Relaxed crystal structures

Na4CaCr3O12 (Ia-3), relaxed in r2SCAN:
{"group": "Ia-3", "cell": {"a": 12.839}, "sites": [["Ca", "8a", 0, 0, 0], ["Na", "8b", 0.25, 0.25, 0.25], ["Na", "24d", 0.1327, 0, 0.25], ["Cr", "24d", 0.3798, 0, 0.25], ["O", "48e", 0.9586, 0.0568, 0.1648], ["O", "48e", 0.8036, 0.9154, 0.1939]]}

Li4CaMo3O12 (I-42d), relaxed in r2SCAN:
{"group": "I-42d", "cell": {"a": 6.975, "c": 19.373}, "sites": [["Ca", "4a", 0, 0, 0], ["Mo", "4b", 0, 0, 0.5], ["Mo", "8d", 0.8184, 0.25, 0.125], ["Li", "8d", 0.3107, 0.25, 0.125], ["Li", "8c", 0, 0, 0.2783], ["O", "16e", -0.0277, 0.2979, 0.0547], ["O", "16e", 0.7397, 0.0128, 0.0979], ["O", "16e", 0.5232, 0.2932, 0.0519]]}

Li4CaCr3O12 (I-42d), relaxed in r2SCAN:
{"group": "I-42d", "cell": {"a": 6.825, "c": 19.361}, "sites": [["Ca", "4a", 0, 0, 0], ["Cr", "4b", 0, 0, 0.5], ["Cr", "8d", 0.8736, 0.25, 0.125], ["Li", "8d", 0.2885, 0.25, 0.125], ["Li", "8c", 0, 0, 0.2756], ["O", "16e", 0.0179, 0.299, 0.0588], ["O", "16e", 0.7528, 0.0555, 0.0995], ["O", "16e", 0.4545, 0.3035, 0.0463]]}

Li4CaCr3O12 (I-4), relaxed in r2SCAN:
{"group": "I-4", "cell": {"a": 5.087, "c": 20.159}, "sites": [["Cr", "2a", 0, 0, 0], ["Ca", "2b", 0, 0, 0.5], ["Cr", "4e", 0, 0, 0.6614], ["Li", "4f", 0, 0.5, 0.0983], ["Li", "2c", 0, 0.5, 0.25], ["Li", "2d", 0, 0.5, 0.75], ["O", "8g", 0.1551, 0.225, 0.0434], ["O", "8g", 0.3218, 0.6834, 0.1124], ["O", "8g", 0.6932, 0.683, 0.208]]}

CaMg3(TeO3)4 (P-1), relaxed in r2SCAN:
{"group": "P-1", "cell": {"a": 6.118, "b": 7.853, "c": 5.36, "alpha": 90.47, "beta": 89.1, "gamma": 89.91}, "sites": [["Ca", "1b", 0, 0, 0.5], ["Mg", "1d", 0.5, 0, 0], ["Mg", "1g", 0, 0.5, 0.5], ["Mg", "1e", 0.5, 0.5, 0], ["Te", "2i", -0.0007, 0.2597, 0.9861], ["Te", "2i", 0.4901, 0.2553, 0.5147], ["O", "2i", 0.0539, 0.2689, 0.3311], ["O", "2i", 0.5632, 0.2508, 0.1687], ["O", "2i", 0.1914, 0.0793, 0.8833], ["O", "2i", 0.1847, 0.4369, 0.8598], ["O", "2i", 0.6592, 0.076, 0.654], ["O", "2i", 0.6764, 0.4308, 0.6454]]}

Na4CaCr3O12 (I-42d), relaxed in r2SCAN:
{"group": "I-42d", "cell": {"a": 7.398, "c": 19.678}, "sites": [["Ca", "4a", 0, 0, 0], ["Cr", "4b", 0, 0, 0.5], ["Cr", "8d", 0.8798, 0.25, 0.125], ["Na", "8d", 0.2776, 0.25, 0.125], ["Na", "8c", 0, 0, 0.2799], ["O", "16e", 0.0128, 0.2814, 0.058], ["O", "16e", 0.7677, 0.0679, 0.1046], ["O", "16e", 0.4755, 0.3164, 0.0459]]}

Na4CaOs3O12 (P-6), relaxed in r2SCAN:
{"group": "P-6", "cell": {"a": 9.443, "c": 3.165}, "sites": [["Ca", "1f", "2/3", "1/3", 0.5], ["Na", "1d", "1/3", "2/3", 0.5], ["Na", "3k", 0.7192, -0.0012, 0.5], ["Os", "3j", 0.3389, -0.0002, 0], ["O", "3k", 0.2137, 0.008, 0.5], ["O", "3k", 0.4766, 0.0147, 0.5], ["O", "3j", 0.449, 0.2241, 0], ["O", "3j", 0.2302, 0.784, 0]]}

Na4CaOs3O12 (P3), relaxed in r2SCAN:
{"group": "P3", "cell": {"a": 9.404, "c": 3.219}, "sites": [["Na", "1b", "1/3", "2/3", 0.3428], ["Na", "3d", 0.0032, 0.7234, 0.3603], ["Ca", "1c", "2/3", "1/3", 0.3482], ["Os", "3d", 0.3411, 0.0015, 0.9153], ["O", "3d", 0.2118, 0.446, 0.8305], ["O", "3d", 0.2137, 0.006, 0.376], ["O", "3d", 0.4496, 0.2232, 0.8428], ["O", "3d", 0.4781, 0.0137, 0.3742]]}

Li4CaW3O12 (P2/c), relaxed in r2SCAN:
{"group": "P2/c", "cell": {"a": 15.228, "b": 5.853, "c": 5.023, "beta": 104.25}, "sites": [["W", "2e", 0, 0.1797, 0.25], ["W", "4g", 0.3267, 0.6835, 0.1543], ["Ca", "2f", 0.5, 0.2181, 0.25], ["Li", "4g", 0.164, 0.1179, 0.7373], ["Li", "4g", 0.1615, 0.3839, 0.1628], ["O", "4g", 0.0735, 0.9006, 0.504], ["O", "4g", 0.0821, 0.3654, 0.4483], ["O", "4g", 0.3983, 0.4232, 0.4194], ["O", "4g", 0.4075, 0.8855, 0.3302], ["O", "4g", 0.252, 0.3921, 0.8973], ["O", "4g", 0.2435, 0.8593, 0.943]]}

Li4CaW3O12 (P2/c), relaxed in PBEsol:
{"group": "P2/c", "cell": {"a": 15.214, "b": 5.857, "c": 5.012, "beta": 104.41}, "sites": [["W", "2e", 0, 0.1777, 0.25], ["W", "4g", 0.3269, 0.6811, 0.1506], ["Ca", "2f", 0.5, 0.2136, 0.25], ["Li", "4g", 0.1647, 0.1178, 0.7351], ["Li", "4g", 0.1611, 0.384, 0.162], ["O", "4g", 0.0732, 0.9005, 0.5017], ["O", "4g", 0.0826, 0.3647, 0.4486], ["O", "4g", 0.3981, 0.4207, 0.4111], ["O", "4g", 0.4084, 0.8834, 0.3276], ["O", "4g", 0.2527, 0.3934, 0.897], ["O", "4g", 0.243, 0.8594, 0.9412]]}

Li4CaMo3O12 (P2/c), relaxed in r2SCAN:
{"group": "P2/c", "cell": {"a": 15.072, "b": 5.844, "c": 5.027, "beta": 103.37}, "sites": [["Mo", "2e", 0, 0.1867, 0.25], ["Mo", "4g", 0.3276, 0.6933, 0.1706], ["Ca", "2f", 0.5, 0.2391, 0.25], ["Li", "4g", 0.1609, 0.1215, 0.7415], ["Li", "4g", 0.1651, 0.3807, 0.1694], ["O", "4g", 0.0753, 0.9001, 0.5119], ["O", "4g", 0.0813, 0.3672, 0.451], ["O", "4g", 0.4021, 0.4347, 0.4578], ["O", "4g", 0.4065, 0.8951, 0.3442], ["O", "4g", 0.2496, 0.386, 0.8987], ["O", "4g", 0.2461, 0.8579, 0.9462]]}

CaAg4W3O12 (P2/c), relaxed in r2SCAN:
{"group": "P2/c", "cell": {"a": 16.82, "b": 6.095, "c": 5.167, "beta": 90.09}, "sites": [["W", "2e", 0, 0.1585, 0.25], ["W", "4g", 0.3515, 0.6655, 0.28], ["Ca", "2f", 0.5, 0.1966, 0.25], ["Ag", "4g", 0.1476, 0.3422, 0.7612], ["Ag", "4g", 0.2029, 0.1572, 0.2524], ["O", "4g", 0.0594, 0.906, 0.4392], ["O", "4g", 0.0772, 0.3432, 0.3526], ["O", "4g", 0.4126, 0.414, 0.4771], ["O", "4g", 0.4219, 0.8677, 0.3841], ["O", "4g", 0.2923, 0.4018, 1.0854], ["O", "4g", 0.2729, 0.8368, 1.1604]]}

Li4CaW3O12 (P2/c), relaxed in r2SCAN:
{"group": "P2/c", "cell": {"a": 15.117, "b": 6.013, "c": 4.983, "beta": 102.75}, "sites": [["W", "2e", 0, 0.1724, 0.25], ["W", "4g", 0.3267, 0.1773, 0.1583], ["Ca", "2f", 0.5, 0.7076, 0.25], ["Li", "4g", 0.1641, 0.1242, 0.6979], ["Li", "4g", 0.162, 0.4326, 0.1966], ["O", "4g", 0.0721, 0.9053, 0.4952], ["O", "4g", 0.0837, 0.3536, 0.4457], ["O", "4g", 0.3983, 0.9192, 0.4105], ["O", "4g", 0.407, 0.3768, 0.3278], ["O", "4g", 0.2549, 0.8988, 0.9121], ["O", "4g", 0.2415, 0.3479, 0.9498]]}

Li4CaW3O12 (P2/c), relaxed in r2SCAN:
{"group": "P2/c", "cell": {"a": 14.915, "b": 5.844, "c": 5.056, "beta": 90}, "sites": [["W", "2e", 0, 0.1727, 0.25], ["W", "4g", 0.3287, 0.6785, 0.2964], ["Ca", "2f", 0.5, 0.2209, 0.25], ["Li", "4g", 0.129, 0.3482, 0.7464], ["Li", "4g", 0.1981, 0.1459, 0.2865], ["O", "4g", 0.0697, 0.8986, 0.444], ["O", "4g", 0.0835, 0.3598, 0.3816], ["O", "4g", 0.4016, 0.4237, 0.5072], ["O", "4g", 0.4075, 0.888, 0.4009], ["O", "4g", 0.2607, 0.3897, 0.1024], ["O", "4g", 0.2425, 0.8493, 0.1491]]}
